Relaxed structures: amorphous SiO2/HfO2 with an oxide layer of 75% Ag and 25% Sc

Each slab has the added oxide between SiO2 below and HfO2 above. Learned potentials melted, quenched and relaxed it. DFT then relaxed only its middle, for up to 12 steps.

A slab (Ag6Hf24O102Sc2Si24), relaxed in r2SCAN:
158
Lattice="10.5 0 0 0 10.5 0 0 0 29" pbc="T T F"
O 1.223 1.496 5.515
O 0.797 4.043 5.508
O 8.543 4.627 5.484
O 10.306 6.548 5.506
O 5.775 4.204 5.744
O 3.434 2.932 5.799
O 0.224 9.252 5.843
Si 10.056 5 5.988
Si 1.808 2.898 6.124
Si 1.114 0.074 6.296
Si 7.151 4.893 6.308
O 6.842 6.506 6.34
O 2.092 7.518 6.336
O 2.669 10.062 6.349
Si 0.482 7.724 6.388
O 4.549 8.046 6.646
Si 4.738 3.371 6.702
Si 3.081 8.616 6.983
Si 5.918 7.465 7.277
O 5.706 2.26 7.472
O 10.038 4.964 7.619
O 0.391 0.531 7.664
O 8.363 1.619 7.849
O 1.788 3.089 7.761
O 7.397 4.171 7.754
O 6.677 8.809 7.758
O 4.088 4.281 7.898
O 0.072 7.45 7.963
Si 7.131 2.637 8.239
Si 9.507 0.617 8.472
O 2.691 8.867 8.549
Si 2.647 4.184 8.633
O 1.87 5.605 8.623
Si 0.286 5.98 8.644
O 5.611 6.534 8.569
O 8.942 9.605 8.576
Si 7.537 9.067 9.104
O 10.017 1.216 9.837
O 6.909 2.453 9.826
Ag 4.308 1.821 9.963
O 7.384 7.77 10.022
O 10.107 6.009 10.089
Si 5.904 7.043 10.076
Si 3.268 8.908 10.083
O 6.995 10.334 10.051
O 2.578 3.591 10.209
O 4.67 8.054 10.345
O 3.493 10.399 10.547
O 9.305 3.617 10.792
Si 7.029 1.214 10.944
O 2.14 8.143 10.994
Si 9.737 2.09 11.124
O 6.185 5.871 11.146
Si 9.842 5.044 11.353
Si 1.78 3.362 11.687
O 8.448 1.368 11.799
O 0.703 2.132 11.82
O 5.825 1.45 11.947
O 0.828 4.666 11.957
O 8.664 5.674 12.285
Si 7.103 6.125 12.512
Ag 4.436 10.226 12.508
Si 2.097 8.018 12.607
O 2.902 3.05 12.812
O 6.816 7.665 13.005
O 1.017 6.932 13.138
Ag 5.762 3.265 13.193
O 3.503 7.358 13.187
O 1.785 9.454 13.338
O 6.253 5.391 13.694
Ag 10.262 9.919 14.079
Hf 5.22 7.234 14.237
Si 2.734 2.793 14.483
O 4.83 9.442 14.501
Hf 1.717 6.124 14.791
O 2.228 1.295 14.878
O 1.852 4.089 14.912
Sc 2.845 9.828 15.037
O 8.464 0.18 15.143
O 4.18 2.95 15.206
O 4.002 5.862 15.351
O 10.325 5.808 15.472
Hf 6.654 9.965 15.544
O 2.108 7.967 15.566
O 5.884 1.133 16.023
O 6.148 7.861 15.96
O 9.898 3.086 16.066
Ag 9.709 7.858 16.249
Si 9.821 4.649 16.53
Hf 9.405 1.263 16.724
Si 4.488 5.178 16.718
O 5.838 4.296 16.987
O 10.256 9.871 16.979
Hf 4.883 2.414 17.073
O 8.427 5.082 17.181
O 3.375 4.205 17.477
O 4.05 9.387 17.506
O 7.031 9.657 17.528
Ag 2.146 7.705 17.643
O 0.496 4.719 17.707
O 3.126 1.59 17.852
O 4.497 6.392 17.858
Sc 1.56 2.909 18.044
Hf 5.718 8.134 17.965
O 8.063 1.656 18.061
O 0.324 1.394 18.276
O 6.985 6.915 18.836
O 10.253 7.701 18.767
O 5.43 1.404 18.864
Hf 7.265 5.036 18.874
Hf 0.128 9.771 18.934
Hf 3.784 0.074 19.079
Hf 7.152 0.337 19.218
Hf 3.559 5.216 19.377
Hf 0.21 5.915 19.358
O 2.126 6.583 19.506
O 2.01 3.944 19.739
O 5.443 4.379 19.711
O 5.499 9.399 19.686
O 2.026 9.66 19.655
O 9.024 4.64 19.759
O 8.843 9.794 19.759
O 0.21 0.244 21.389
O 3.717 0.241 21.384
O 7.222 0.241 21.384
O 0.22 5.497 21.398
O 3.726 5.496 21.389
O 7.221 5.494 21.393
O 0.217 2.97 21.587
O 3.721 2.968 21.575
O 7.22 2.966 21.584
O 0.215 8.216 21.59
O 3.716 8.216 21.583
O 7.22 8.213 21.585
Hf 1.971 4.087 21.873
Hf 5.471 4.085 21.872
Hf 8.968 4.086 21.879
Hf 1.966 9.333 21.872
Hf 5.469 9.33 21.866
Hf 8.966 9.333 21.873
Hf 0.216 1.498 22.974
Hf 3.719 1.498 22.966
Hf 7.217 1.494 22.97
Hf 0.218 6.749 22.983
Hf 3.719 6.747 22.976
Hf 7.218 6.746 22.98
O 1.966 0.206 23.34
O 5.469 0.202 23.336
O 8.964 0.203 23.347
O 1.977 5.455 23.348
O 5.469 5.452 23.349
O 1.971 2.646 23.395
O 5.465 2.644 23.396
O 8.966 2.645 23.404
O 8.967 5.454 23.355
O 1.968 7.898 23.404
O 5.468 7.896 23.399
O 8.966 7.897 23.408

A slab (Ag6Hf24O102Sc2Si24), relaxed in r2SCAN:
158
Lattice="10.5 0 0 0 10.5 0 0 0 28" pbc="T T F"
O 4.267 8.167 5.029
O 5.078 5.465 5.083
O 4.216 2.88 5.157
O 3.462 0.288 5.272
O 9.48 2.924 5.469
O 6.843 3.628 5.522
O 1.594 2.156 5.551
Si 5.203 6.975 5.708
O 1.657 8.867 5.668
Si 3.172 1.799 5.828
Si 5.261 3.991 5.783
O 6.788 7.422 5.811
Si 3.259 9.254 5.779
O 10.28 0.239 5.904
O 8.656 5.58 5.992
O 9.494 8.159 6.04
Si 0.085 1.847 6.1
Si 8.335 3.964 6.096
Si 0.212 9.227 6.392
Si 8.275 7.118 6.472
O 4.516 6.729 7.148
O 3.715 9.208 7.35
O 3.427 1.845 7.439
O 4.916 3.97 7.395
O 0.013 2.103 7.702
O 8.313 3.641 7.677
O 0.502 9.185 8.01
O 8.092 7.309 8.093
Si 3.869 7.798 8.148
Si 4.4 2.756 8.368
Si 9.313 2.744 8.57
O 2.362 7.375 8.575
O 5.733 1.923 8.763
O 8.33 1.549 9.114
Si 1.116 8.219 9.163
Si 8.784 7.203 9.539
O 10.421 7.16 9.519
O 4.686 8.036 9.53
O 3.546 3.297 9.62
Si 6.948 2.038 9.794
O 9.98 3.531 9.807
O 7.124 3.575 10.179
O 5.826 5.83 10.208
O 8.398 5.858 10.314
O 8.292 8.499 10.387
O 1.571 8.954 10.539
Si 7.09 5.023 10.838
Si 5.103 7.133 10.811
O 6.539 1.217 11.11
Si 3.075 2.951 11.135
Si 10.332 3.049 11.335
O 3.597 1.419 11.405
O 1.483 3.074 11.357
O 9.691 1.626 11.644
Ag 0.406 5.917 11.606
O 3.809 6.67 11.669
O 6.134 7.958 11.798
Si 7.678 8.454 11.887
O 3.83 4.011 12.111
Si 1.605 9.24 12.144
O 7.01 4.942 12.406
O 9.727 4.05 12.47
O 0.863 0.054 12.586
Si 6.796 0.813 12.627
O 7.71 9.942 12.561
O 3.184 9.527 12.671
Si 3.753 0.604 12.794
Si 3.52 5.472 12.769
O 8.689 7.572 12.793
O 0.832 8.013 12.924
O 5.329 0.485 13.272
O 2.004 5.563 13.26
Hf 9.713 0.727 13.457
O 7.768 1.741 13.53
Sc 7.985 4.016 13.819
Si 9.92 7.928 13.822
O 2.961 1.454 13.884
O 4.465 5.82 14.047
Ag 0.745 4.121 14.375
O 9.645 9.419 14.383
O 6.088 3.539 14.691
Ag 4.143 8.26 14.656
O 0.122 1.578 14.995
O 7.553 5.71 14.995
O 10.053 6.848 14.989
Hf 5.702 5.448 15.532
Ag 1.913 6.438 15.453
Hf 2.049 1.664 15.602
O 9.351 3.883 15.581
Hf 5.612 2.271 16.128
O 4.064 1.018 16.228
O 2.28 3.435 16.372
O 5.201 7.303 16.45
O 7.344 1.413 16.524
Hf 8.986 5.796 16.55
Ag 8.916 9.36 16.53
O 5.046 4.09 16.962
O 7.861 7.415 17.021
O 1.84 0.471 17.187
Hf 9.018 2.57 17.164
O 7.713 4.273 17.332
O 0.512 5.789 17.253
Ag 3.578 6.801 17.667
O 9.5 0.657 17.845
Hf 3.877 0.521 18.227
O 0.113 3.051 18.24
O 5.468 9.712 18.179
O 5.461 1.96 18.312
Hf 1.815 3.902 18.263
Hf 6.494 7.843 18.35
O 0.188 8.672 18.342
Sc 7.144 0.536 18.529
Hf 0.691 0.009 18.699
Hf 6.29 3.974 18.651
O 5.942 5.931 18.767
O 2.843 2.294 19.011
O 7.912 2.441 19.036
O 2.337 5.793 19.041
O 9.066 5.99 18.97
Hf 0.336 6.85 18.966
O 7.875 9.236 19.087
O 2.733 9.589 19.092
O 1.497 0.583 20.66
O 6.747 0.58 20.66
O 1.497 4.081 20.661
O 6.744 4.082 20.662
O 1.497 7.582 20.659
O 6.747 7.578 20.659
O 4.024 0.582 20.861
O 9.277 0.579 20.86
O 4.024 4.085 20.86
O 9.274 4.076 20.861
O 4.026 7.583 20.858
O 9.275 7.58 20.857
Hf 2.914 2.333 21.144
Hf 8.164 2.328 21.146
Hf 2.913 5.834 21.145
Hf 8.164 5.829 21.144
Hf 2.914 9.331 21.145
Hf 8.165 9.33 21.144
Hf 0.253 0.578 22.247
Hf 5.5 0.581 22.247
Hf 0.25 4.077 22.247
Hf 5.499 4.082 22.248
Hf 0.249 7.578 22.246
Hf 5.502 7.58 22.246
O 1.548 2.329 22.618
O 6.795 2.33 22.616
O 1.548 5.832 22.618
O 6.798 5.833 22.619
O 1.548 9.33 22.618
O 6.797 9.333 22.616
O 4.354 2.334 22.673
O 9.607 2.327 22.672
O 4.357 5.834 22.671
O 9.607 5.828 22.669
O 4.356 9.331 22.671
O 9.607 9.328 22.671

A slab (Ag6Hf24O102Sc2Si24), relaxed in r2SCAN:
158
Lattice="10.5 0 0 0 10.5 0 0 0 29" pbc="T T F"
O 6.141 0.869 5.463
O 5.346 5.989 5.642
O 4.824 8.987 5.584
O 6.362 3.542 5.69
O 8.602 1.873 5.75
O 3.577 0.885 6.084
Si 7.016 2.098 6.09
Si 4.957 0.007 6.191
O 0.947 1.643 6.224
O 10.083 3.88 6.213
O 1.465 5.712 6.318
O 9.335 6.486 6.274
Si 5.143 7.518 6.251
Si 9.977 2.309 6.559
Si 5.979 4.816 6.62
O 6.708 7.78 6.732
Si 10.425 5.354 6.77
Si 2.174 0.802 6.904
O 1.809 9.721 6.876
Si 7.979 6.825 7.15
O 3.753 7.246 7.115
O 7.331 5.355 7.339
Si 2.366 6.455 7.469
O 6.782 2.084 7.703
O 5.356 10.391 7.789
O 5.014 4.557 7.9
O 1.222 7.476 8.014
O 9.706 1.882 8.106
Si 1.21 9.049 8.224
O 10.347 5.186 8.385
O 2.41 1.189 8.5
O 8.545 7.534 8.47
O 10.334 9.829 8.499
Si 6.513 0.741 8.56
O 2.702 5.34 8.596
O 7.905 10.429 8.579
Si 9.359 0.531 8.94
Si 4.13 4.897 9.217
O 2.231 9.424 9.453
Si 10.027 4.912 9.928
O 6.054 1.356 10.006
O 4.187 3.459 9.987
Si 2.198 0.609 10.085
Si 8.451 7.454 10.119
O 9.045 3.63 10.23
O 4.544 6.101 10.216
O 1.481 2.094 10.335
O 9.376 0.993 10.517
O 6.945 6.962 10.539
O 9.391 6.219 10.576
Si 4.802 2.151 10.713
O 0.941 4.658 10.681
O 3.734 0.894 10.77
O 8.922 8.763 10.885
Ag 2.329 7.7 11.068
Si 9.189 2.423 11.319
Si 1.269 3.24 11.383
Si 5.66 6.49 11.364
Ag 4.604 9.579 11.52
O 1.476 10.406 11.478
O 5.174 2.595 12.226
O 10.467 2.792 12.246
Sc 10.301 9.51 12.158
O 2.52 3.462 12.346
O 5.786 5.187 12.322
O 5.146 7.717 12.279
O 7.984 2.292 12.351
O 0.718 7.652 12.63
Si 5.403 3.886 13.21
Ag 2.576 10.392 13.397
O 10.127 0.131 13.741
Ag 3.714 7.69 13.798
Si 2.418 3.946 13.89
O 1.563 5.327 13.923
Si 7.783 2.343 13.971
Si 0.839 6.817 14.021
O 6.661 3.552 14.178
O 4.063 4.141 14.157
O 7.074 0.974 14.42
O 1.775 2.739 14.753
O 9.127 2.676 14.85
O 9.915 6.791 14.772
O 1.935 7.664 14.923
Hf 0.427 1.162 15.233
Ag 3.954 1.769 15.311
O 2.094 10.495 15.563
O 7.46 8.855 15.725
Ag 5.511 7.961 16.097
Hf 6.929 0.258 16.252
Hf 9.073 7.744 16.343
O 10.277 9.399 16.296
O 5.016 0.243 16.65
Sc 8.815 3.817 16.639
Hf 1.679 8.757 16.623
O 8.079 5.726 16.73
O 7.495 2.162 16.913
O 3.651 7.51 17.022
O 0.191 1.702 17.141
O 0.432 7.199 17.426
O 3.799 2.494 17.585
O 10.462 4.247 17.799
O 7.904 7.823 18.131
O 7.524 0.057 18.287
O 2.64 9.523 18.302
Hf 3.942 0.628 18.389
O 8.046 3.936 18.591
Hf 7.326 5.773 18.629
O 5.48 4.734 18.8
Hf 7.463 2.086 18.924
Hf 0.621 2.554 18.855
Hf 0.568 5.843 18.879
Hf 3.846 7.901 18.929
O 5.109 9.571 19.121
Hf 3.946 3.61 19.178
O 2.012 4.233 19.192
Hf 6.987 8.984 19.359
O 2.327 1.554 19.506
O 5.481 1.737 19.515
O 5.804 7.149 19.511
O 9.339 1.712 19.582
O 9.213 6.203 19.599
O 2.272 6.832 19.56
O 0.45 2.872 21.189
O 3.943 2.874 21.188
O 7.451 2.871 21.186
O 0.448 8.121 21.184
O 3.943 8.124 21.184
O 7.451 8.122 21.182
O 0.452 0.345 21.379
O 3.951 0.349 21.378
O 7.452 0.347 21.38
O 0.454 5.594 21.38
O 3.951 5.598 21.379
O 7.453 5.595 21.374
Hf 2.201 1.466 21.672
Hf 5.702 1.464 21.671
Hf 9.203 1.463 21.672
Hf 2.201 6.715 21.671
Hf 5.703 6.713 21.666
Hf 9.204 6.712 21.667
Hf 0.452 4.128 22.773
Hf 3.951 4.131 22.771
Hf 7.453 4.13 22.767
Hf 0.451 9.377 22.769
Hf 3.951 9.38 22.769
Hf 7.452 9.376 22.767
O 2.2 2.838 23.144
O 5.701 2.839 23.139
O 9.202 2.836 23.142
O 2.199 8.088 23.14
O 5.702 8.087 23.134
O 9.201 8.085 23.137
O 2.203 0.03 23.198
O 5.702 0.028 23.197
O 9.203 0.026 23.199
O 2.204 5.281 23.201
O 5.705 5.279 23.194
O 9.201 5.279 23.196

A slab (Ag6Hf24O102Sc2Si24), relaxed in r2SCAN:
158
Lattice="10.5 0 0 0 10.5 0 0 0 29" pbc="T T F"
O 1.266 4.502 5.432
O 0.423 7.21 5.541
O 9.204 5.132 5.609
O 2.024 1.841 5.758
O 6.231 4.824 5.797
O 1.295 9.807 5.825
O 7.524 7.031 5.866
O 6.347 9.361 5.947
Si 0.225 5.643 5.997
O 9.134 9.117 5.98
O 3.734 3.728 6.141
Si 7.704 5.474 6.204
Si 2.143 3.384 6.261
Si 0.193 8.676 6.265
O 3.873 10.435 6.349
Si 7.675 8.526 6.427
Si 2.305 0.413 6.491
Si 4.957 4.532 6.825
Si 5.14 9.681 7.022
O 4.251 5.845 7.464
O 0.579 5.734 7.59
O 1.551 3.405 7.803
O 7.866 5.01 7.752
O 4.654 8.32 7.761
O 0.396 8.59 7.857
O 5.615 3.677 8.042
O 2.048 0.667 8.075
O 7.579 8.41 8.053
O 5.914 10.472 8.224
O 7.849 2.363 8.491
Si 7.139 3.821 8.571
Si 4.088 7.032 8.551
Si 1.022 4.642 8.715
O 2.556 7.418 8.902
Si 7.001 9.549 9.047
Si 1.189 8.236 9.205
O 8.409 10.404 9.17
Si 2.159 0.491 9.705
Si 8.115 1.366 9.714
O 10.127 4.753 9.663
O 2.163 4.914 9.847
O 4.877 6.603 9.911
O 0.139 7.367 10.045
O 1.4 9.6 10.033
O 7.053 4.135 10.157
O 6.681 8.726 10.351
O 3.603 0.308 10.48
O 1.474 1.75 10.506
O 6.74 1.089 10.558
O 9.215 1.971 10.706
Si 9.943 6.063 10.671
O 8.407 6.542 11.09
Si 2.055 5.145 11.474
Si 4.882 6.371 11.526
Si 7.386 7.843 11.52
Si 6.781 3.982 11.735
O 0.549 5.684 11.86
O 3.296 6.131 11.9
Si 3.698 0.033 12.115
Si 6.464 1.227 12.143
Si 1.607 2.204 12.081
O 5.664 5.073 12.113
O 2.234 3.704 12.205
O 5.942 7.424 12.214
Si 9.069 2.318 12.279
O 5.932 2.725 12.295
O 8.295 3.778 12.413
O 8.28 8.811 12.375
O 5.264 0.27 12.613
O 3.277 9.1 12.613
O 2.658 1.17 12.787
O 0.109 2.234 12.807
O 7.96 1.223 12.893
Ag 9.932 8.002 13.399
Sc 2.823 8.113 14.281
Ag 7.665 9.389 14.284
O 1.058 7.377 14.396
O 3.994 6.533 14.745
Ag 5.532 7.809 15.416
Hf 4.645 4.859 15.637
Ag 3.258 1.112 15.775
Ag 1.302 5.893 15.817
O 3.38 3.41 15.947
Ag 7.906 6.397 15.88
O 3.23 9.339 15.864
O 6.516 4.33 15.969
O 6.705 9.356 16.135
O 4.416 5.432 17.461
O 1.458 4.956 17.731
O 8.668 4.965 17.722
O 8.546 2.44 17.818
O 8.617 7.652 17.805
Hf 3.053 8.97 17.85
O 1.347 10.21 17.802
O 1.495 2.455 17.891
O 5.068 2.726 17.938
Hf 6.985 3.723 17.892
O 1.432 7.692 17.856
O 8.667 10.178 17.902
O 4.992 8.101 17.981
Hf 6.967 8.951 18.047
Hf 3.128 3.729 18.096
Sc 10.279 3.741 18.241
Hf 10.275 9.03 18.324
O 3.522 0.081 18.993
O 6.56 0.06 19.187
O 6.614 5.254 19.192
Hf 1.51 1.098 19.333
Hf 8.546 1.131 19.346
Hf 8.517 6.272 19.341
Hf 4.908 6.494 19.304
Hf 5.05 1.373 19.422
Hf 1.505 6.306 19.374
O 3.255 5.185 19.609
O 10.271 5.2 19.674
O 10.251 2.428 19.826
O 3.227 2.478 19.835
O 6.855 2.524 19.828
O 6.83 7.704 19.797
O 3.184 7.751 19.772
O 10.301 10.434 19.767
O 10.234 7.707 19.851
O 1.509 1.322 21.48
O 5.015 1.318 21.485
O 8.506 1.321 21.484
O 1.514 6.576 21.48
O 5.018 6.567 21.483
O 8.514 6.571 21.481
O 1.514 3.846 21.682
O 5.015 3.843 21.689
O 8.512 3.846 21.684
O 1.512 9.098 21.666
O 5.011 9.092 21.674
O 8.509 9.096 21.67
Hf 3.262 2.732 21.976
Hf 6.763 2.729 21.977
Hf 10.261 2.732 21.97
Hf 3.26 7.979 21.964
Hf 6.761 7.977 21.964
Hf 10.261 7.981 21.958
Hf 1.51 0.062 23.059
Hf 5.012 0.06 23.064
Hf 8.51 0.06 23.062
Hf 1.514 5.318 23.066
Hf 5.016 5.314 23.071
Hf 8.516 5.317 23.068
O 3.257 1.35 23.438
O 6.76 1.348 23.444
O 10.257 1.351 23.435
O 3.261 6.605 23.436
O 6.766 6.604 23.439
O 10.263 6.607 23.431
O 3.264 4.166 23.503
O 6.766 4.164 23.505
O 10.265 4.166 23.497
O 3.259 9.41 23.49
O 6.761 9.408 23.491
O 10.262 9.411 23.486

A slab (Ag6Hf24O102Sc2Si24), relaxed in r2SCAN:
158
Lattice="10.5 0 0 0 10.5 0 0 0 29" pbc="T T F"
O 4.432 2.27 5.448
O 1.666 3.479 5.565
O 6.175 0.134 5.733
O 9.395 3.806 5.792
O 7.003 2.709 5.866
O 8.606 9.774 6.117
Si 5.783 1.675 6.175
Si 3.135 2.977 6.181
O 7.207 5.324 6.408
O 6.801 7.912 6.39
O 0.163 8.031 6.44
Si 0.353 3.848 6.516
Si 7.929 3.869 6.519
Si 7.053 9.508 6.559
O 0.58 0.2 6.673
O 3.737 4.37 6.746
O 2.503 6.864 6.893
Si 10.016 9.482 6.856
O 0.433 5.36 7.133
O 2.725 1.775 7.186
Si 6.63 6.561 7.295
Si 0.928 6.899 7.346
Si 3.577 5.791 7.492
O 5.041 6.431 7.583
Si 1.262 1.297 7.676
O 0.365 2.667 7.663
O 5.627 1.62 7.809
O 8.175 3.65 8.105
O 6.676 9.743 8.132
O 9.646 9.429 8.424
O 7.392 6.573 8.739
Si 6.426 0.661 8.867
O 2.892 5.455 8.923
O 0.65 7.372 8.901
O 1.536 0.612 9.105
O 7.923 1.244 9.13
Si 8.189 2.827 9.485
Si 10.161 8.498 9.623
O 5.835 0.348 10.307
Si 7.864 6.705 10.281
O 9.526 3.094 10.389
O 6.942 3.396 10.418
O 8.808 8.015 10.383
Si 2.901 5.294 10.543
Si 1.381 0.168 10.625
O 8.822 5.493 10.712
O 0.265 9.519 10.724
O 4.384 5.793 10.891
O 4.051 1.912 11.105
O 1.786 6.306 11.099
O 1.225 1.639 11.307
O 2.665 9.96 11.32
O 2.603 3.873 11.357
O 6.666 6.899 11.357
Si 5.315 1.048 11.648
Si 9.461 4.264 11.55
Si 2.633 2.3 11.802
Si 6.842 3.48 12.059
Si 5.407 6.14 12.069
O 0.254 4.691 12.409
O 6.304 2.018 12.481
Si 0.967 6.21 12.507
O 8.349 3.728 12.634
O 5.923 4.686 12.614
Ag 8.378 9.066 12.594
O 10.32 7.268 12.662
O 4.88 10.361 12.657
Si 3.27 10.257 12.804
O 2.764 1.307 13.187
O 4.693 7.056 13.188
O 2.165 6.38 13.645
O 2.925 9.03 13.788
Si 3.365 7.441 14.103
Ag 10.402 8.394 14.385
O 7.953 10.054 14.38
Ag 8.998 3.456 15.083
Ag 5.27 1.896 15.189
Ag 6.192 9.709 15.515
O 3.626 7.308 15.651
O 7.332 2.055 15.836
Sc 8.903 0.407 15.905
O 0.033 1.752 15.855
O 3.248 1.939 15.908
Sc 1.725 0.619 16.034
Ag 2.707 5.181 15.954
O 0.128 9.49 16.075
O 2.386 9.572 17.314
O 5.246 3.882 17.486
O 8.842 3.94 17.477
O 1.72 3.978 17.469
O 5.362 9.183 17.467
O 8.499 9.339 17.481
O 8.768 6.805 17.582
O 1.66 6.925 17.601
O 5.364 6.693 17.711
Hf 10.415 8.063 17.67
O 5.301 1.401 17.753
O 8.81 1.4 17.764
Hf 7.005 2.671 17.812
Hf 3.602 7.948 17.796
O 1.703 1.454 17.858
Hf 3.573 2.652 17.851
Hf 10.498 2.703 17.949
Hf 7.012 7.948 18.07
Hf 5.256 5.231 19.103
Hf 8.811 5.322 19.09
Hf 1.74 5.385 19.099
O 0.109 9.429 19.093
Hf 5.3 0.016 19.181
Hf 8.76 0.05 19.221
Hf 1.935 10.465 19.197
O 3.474 4.17 19.299
O 7.05 4.183 19.262
O 0.042 4.183 19.376
O 3.629 9.292 19.438
O 3.477 6.678 19.497
O 10.488 6.722 19.544
O 7.001 9.347 19.518
O 3.544 1.385 19.582
O 7.061 1.411 19.581
O 10.463 1.435 19.644
O 7.098 6.668 19.626
O 1.782 0.271 21.264
O 5.283 0.274 21.264
O 8.789 0.27 21.265
O 1.78 5.52 21.265
O 5.279 5.523 21.263
O 8.789 5.522 21.265
O 1.781 2.799 21.46
O 5.278 2.801 21.457
O 8.779 2.799 21.462
O 1.778 8.048 21.464
O 8.775 8.048 21.463
O 5.277 8.05 21.46
Hf 0.03 1.685 21.748
Hf 3.529 1.687 21.747
Hf 7.027 1.689 21.749
Hf 3.527 6.938 21.749
Hf 0.027 6.936 21.75
Hf 7.026 6.937 21.75
Hf 1.781 4.272 22.849
Hf 5.278 4.273 22.848
Hf 8.782 4.272 22.849
Hf 1.779 9.523 22.85
Hf 5.278 9.523 22.849
Hf 8.779 9.522 22.849
O 0.03 0.316 23.222
O 3.528 0.318 23.22
O 7.03 0.317 23.219
O 0.031 5.567 23.224
O 3.528 5.568 23.222
O 7.03 5.566 23.219
O 0.03 3.126 23.271
O 3.531 3.126 23.274
O 7.027 3.127 23.273
O 0.026 8.376 23.274
O 3.529 8.378 23.275
O 7.024 8.376 23.277

A slab (Ag6Hf24O102Sc2Si24), relaxed in r2SCAN:
158
Lattice="10.5 0 0 0 10.5 0 0 0 29" pbc="T T F"
O 7.487 4.775 5.464
O 4.785 4.361 5.573
O 6.222 2.207 5.736
O 2.153 3.563 5.933
O 9.976 4.324 5.898
O 9.567 6.902 5.929
Si 6.265 3.812 6.022
O 1.538 8.068 6.149
O 0.274 1.742 6.223
Si 8.825 5.439 6.227
O 9.984 9.557 6.318
O 6.051 10.086 6.296
O 8.296 1.01 6.39
Si 0.625 3.317 6.467
Si 3.409 4.463 6.456
O 2.889 5.972 6.478
O 4.306 8.141 6.553
Si 6.728 1.001 6.72
Si 10.488 8.053 6.667
Si 9.77 0.587 6.811
Si 2.859 7.511 6.918
Si 5.507 8.925 7.299
O 6.395 3.799 7.643
O 8.242 5.737 7.713
O 6.797 7.999 7.737
O 0.604 3.731 8.022
O 3.838 4.085 7.99
O 6.477 1.127 8.348
O 0.049 7.833 8.319
O 9.853 0.628 8.418
Si 7.15 6.618 8.531
O 2.609 7.785 8.502
O 4.895 9.647 8.618
Si 5.287 4.387 8.652
O 5.663 5.964 8.719
O 1.545 1.563 9.11
Si 5.383 0.514 9.384
Si 1.1 3.095 9.419
Si 1.232 8 9.367
Si 0.509 0.433 9.585
O 4.131 1.492 9.639
O 1.277 9.545 9.754
O 7.726 6.996 10.007
O 2.435 3.635 10.149
O 5.123 3.808 10.147
Ag 4.189 7.54 10.195
O 10.239 3.168 10.31
Si 3.821 2.825 10.533
O 1.069 6.97 10.561
O 6.065 0.207 10.8
O 0.074 0.76 11.112
O 8.22 1.526 11.268
Si 9.72 2.108 11.434
Si 7.372 7.694 11.467
O 5.799 7.892 11.626
O 8.071 9.203 11.552
Si 7.391 0.191 11.726
O 3.235 6.213 11.85
Si 1.687 6.52 12.016
O 3.808 2.578 12.09
O 0.824 5.222 12.509
Ag 4.669 4.618 12.692
O 7.878 6.657 12.653
O 9.975 2.841 12.831
O 1.416 7.825 12.991
O 7.061 0.512 13.268
Ag 4.987 7.169 13.406
Si 0.114 4.177 13.534
Ag 4.584 1.903 13.894
Si 8.538 6.381 14.123
O 9.333 4.973 14.151
O 9.57 7.664 14.231
Si 0.708 7.914 14.445
O 1.2 3.64 14.614
Ag 2.954 5.198 14.709
Si 6.876 0.074 14.826
O 6.859 8.944 14.831
O 0.539 9.317 15.239
O 4.703 6.323 15.295
O 1.235 6.677 15.312
O 5.561 0.829 15.392
O 7.688 6.495 15.502
O 8.156 0.383 15.815
O 2.553 0.891 15.851
Ag 5.217 4.103 16.009
Sc 8.931 8.76 15.977
Hf 5.809 7.709 16.19
Hf 1.982 2.752 16.31
O 4.598 9.032 16.874
O 2.174 4.653 17.036
Hf 1.335 10.251 17.06
Sc 4.423 0.603 17.173
O 9.64 7.274 17.202
O 3.736 2.786 17.434
O 7.005 4.054 17.401
Hf 1.094 6.334 17.369
O 1.773 8.318 17.366
O 7.308 8.919 17.387
O 0.678 1.995 17.581
O 10.025 4.715 17.607
O 9.866 9.869 17.611
Hf 8.209 5.685 17.828
Hf 8.017 0.336 17.942
O 6.257 6.662 17.894
O 6.184 1.223 18.235
O 2.923 10.457 18.272
O 3.24 6.428 18.565
Hf 3.249 4.446 18.809
O 8.632 1.93 18.91
Hf 10.173 3.274 19.011
Hf 6.708 3.042 19.077
Hf 3.011 8.473 19.064
Hf 6.675 8.145 19.22
Hf 10.037 8.278 19.183
O 0.75 6.778 19.265
O 8.344 6.974 19.41
O 1.44 4.062 19.624
O 5.061 4.156 19.604
O 8.35 4.329 19.573
O 4.897 9.082 19.63
O 8.2 9.606 19.634
O 1.223 9.396 19.693
O 3.108 3.003 21.289
O 6.61 3 21.287
O 10.105 3.002 21.286
O 3.112 8.253 21.293
O 6.605 8.251 21.287
O 10.107 8.251 21.289
O 3.107 0.281 21.485
O 6.606 0.279 21.486
O 10.107 0.278 21.483
O 3.108 5.531 21.483
O 6.608 5.529 21.481
O 10.108 5.53 21.483
Hf 1.357 4.418 21.771
Hf 4.857 4.417 21.769
Hf 8.357 4.417 21.77
Hf 1.357 9.668 21.774
Hf 4.856 9.666 21.775
Hf 8.355 9.667 21.771
Hf 3.107 1.754 22.873
Hf 6.607 1.754 22.874
Hf 10.106 1.754 22.871
Hf 3.109 7.002 22.875
Hf 6.608 7.003 22.871
Hf 10.108 7.003 22.874
O 4.858 3.049 23.245
O 1.354 3.05 23.244
O 8.357 3.051 23.247
O 1.356 8.299 23.249
O 8.355 8.3 23.246
O 1.357 0.609 23.298
O 4.855 0.607 23.3
O 8.357 0.608 23.296
O 1.358 5.857 23.298
O 4.859 5.856 23.296
O 8.358 5.858 23.295
O 4.861 8.298 23.251
